Relaxed structures: P63/mmc Ti2AlC(0001) on Fm-3m Cu(111)

3 cells of Ti2AlC(0001) on 4 of Cu(111), with [01-10] along [10-1]; the film is strained by −4.5% and −4.5% in the plane and +2.4% along its normal. The learned potential PET-MAD placed the film on the substrate, for up to three pairs of terminations. DFT then relaxed up to 6 Å on each side of the interface, with the rest of the substrate held and the rest of the film rigid, and the same atoms of each slab alone.

The interface (6 Al, 6 C, 24 Cu and 12 Ti atoms), relaxed in r2SCAN+rVV10:
48
Lattice="5.0479 0 0 -2.5239 4.3716 0 0 0 38.4" pbc="T T F"
Cu 1.262 0.724 7.164
Cu 3.787 0.724 7.164
Cu 0.001 2.909 7.164
Cu 2.525 2.909 7.164
Cu 0 1.452 9.191
Cu 2.524 1.452 9.191
Cu -1.262 3.638 9.191
Cu 1.262 3.638 9.191
Cu 0.005 0.002 11.224
Cu 2.529 0.002 11.224
Cu -1.257 2.188 11.224
Cu 1.267 2.188 11.224
Cu 1.284 0.722 13.268
Cu 3.802 0.729 13.271
Cu 0.014 2.908 13.276
Cu 2.535 2.914 13.269
Cu 0.045 1.437 15.323
Cu 2.544 1.461 15.322
Cu -1.259 3.625 15.326
Cu 1.267 3.661 15.326
Cu 2.418 0.02 17.393
Cu -1.17 2.08 17.377
Cu 1.332 2.279 17.396
Cu 2.535 4.35 17.463
Ti 0.855 1.369 19.692
Ti 3.37 2.866 19.691
Ti 0.885 4.298 19.693
C 2.545 1.386 20.867
C 0.019 2.842 20.866
C 2.544 4.302 20.903
Ti 4.222 1.393 22.07
Ti 1.699 2.837 22.072
Ti -0.813 4.3 22.07
Al 0.86 1.388 24.377
Al 3.384 2.845 24.377
Al 0.86 4.303 24.377
Ti 4.228 1.384 26.663
Ti 1.704 2.841 26.663
Ti -0.82 4.298 26.663
C 2.545 1.382 27.85
C 0.021 2.839 27.85
C 2.545 4.296 27.85
Ti 0.863 1.383 29.044
Ti 3.386 2.84 29.044
Ti 0.862 4.297 29.044
Al 4.232 1.381 31.316
Al 1.708 2.838 31.316
Al -0.816 4.295 31.316

The strained slab of P63/mmc Ti2AlC(0001) alone (6 Al, 6 C and 12 Ti atoms), relaxed in r2SCAN+rVV10:
24
Lattice="5.0479 0 0 -2.5239 4.3716 0 0 0 25.6" pbc="T T F"
Ti 0.86 1.391 6.977
Ti 3.384 2.848 6.977
Ti 0.86 4.306 6.977
C 2.542 1.39 8.16
C 0.018 2.847 8.16
C 2.542 4.305 8.16
Ti 4.225 1.391 9.357
Ti 1.701 2.849 9.357
Ti -0.823 4.306 9.357
Al 0.858 1.393 11.663
Al 3.382 2.85 11.663
Al 0.858 4.307 11.663
Ti 4.226 1.389 13.95
Ti 1.702 2.846 13.95
Ti -0.822 4.303 13.95
C 2.542 1.387 15.137
C 0.018 2.844 15.137
C 2.542 4.301 15.137
Ti 0.86 1.387 16.331
Ti 3.384 2.845 16.331
Ti 0.86 4.302 16.331
Al 4.23 1.386 18.602
Al 1.706 2.843 18.602
Al -0.818 4.3 18.602

The interface (6 Al, 6 C, 24 Cu and 12 Ti atoms), relaxed in r2SCAN+rVV10:
48
Lattice="5.0479 0 0 -2.5239 4.3716 0 0 0 38.4" pbc="T T F"
Cu 1.262 0.724 7.236
Cu 3.787 0.724 7.236
Cu 0.001 2.909 7.236
Cu 2.525 2.909 7.236
Cu 0 1.452 9.264
Cu 2.524 1.452 9.264
Cu -1.262 3.638 9.264
Cu 1.262 3.638 9.264
Cu 0.005 0.002 11.296
Cu 2.529 0.002 11.296
Cu -1.257 2.188 11.296
Cu 1.267 2.188 11.296
Cu 3.807 0.73 13.336
Cu 0.005 2.917 13.348
Cu 2.533 2.907 13.341
Cu 1.275 0.725 13.355
Cu 2.567 1.431 15.389
Cu 0.028 1.478 15.406
Cu -1.282 3.624 15.417
Cu 1.273 3.652 15.371
Cu 1.387 2.21 17.385
Cu -0.051 4.312 17.438
Cu -0.04 0.075 17.468
Cu -1.217 2.179 17.568
Al 3.152 0.731 19.605
Al 0.505 2.115 19.598
Al -1.895 3.545 19.608
Ti 1.425 0.67 21.886
Ti -1.101 2.128 21.91
Ti 1.424 3.583 21.885
C -0.259 0.667 23.082
C 2.262 2.126 23.084
C -0.259 3.584 23.085
Ti 3.106 0.668 24.271
Ti 0.583 2.125 24.271
Ti -1.944 3.585 24.271
Al 1.424 0.67 26.582
Al -1.1 2.127 26.582
Al 1.424 3.585 26.582
Ti 3.107 0.67 28.868
Ti 0.583 2.127 28.868
Ti -1.941 3.584 28.868
C -0.26 0.668 30.05
C 2.264 2.126 30.05
C -0.259 3.583 30.05
Ti 1.421 0.669 31.248
Ti -1.102 2.126 31.248
Ti 1.421 3.583 31.248

The strained slab of P63/mmc Ti2AlC(0001) alone (6 Al, 6 C and 12 Ti atoms), relaxed in r2SCAN+rVV10:
24
Lattice="5.0479 0 0 -2.5239 4.3716 0 0 0 25.6" pbc="T T F"
Al 3.113 0.672 6.971
Al 0.589 2.13 6.97
Al -1.935 3.587 6.97
Ti 1.428 0.671 9.254
Ti -1.095 2.128 9.254
Ti 1.429 3.585 9.254
C -0.255 0.67 10.447
C 2.269 2.127 10.447
C -0.255 3.584 10.447
Ti 3.111 0.67 11.629
Ti 0.587 2.127 11.629
Ti -1.937 3.585 11.629
Al 1.427 0.67 13.938
Al -1.097 2.128 13.938
Al 1.427 3.585 13.938
Ti 3.11 0.67 16.224
Ti 0.586 2.127 16.224
Ti -1.938 3.585 16.224
C -0.256 0.669 17.406
C 2.268 2.126 17.406
C -0.256 3.583 17.406
Ti 1.425 0.669 18.604
Ti -1.099 2.126 18.604
Ti 1.425 3.583 18.604
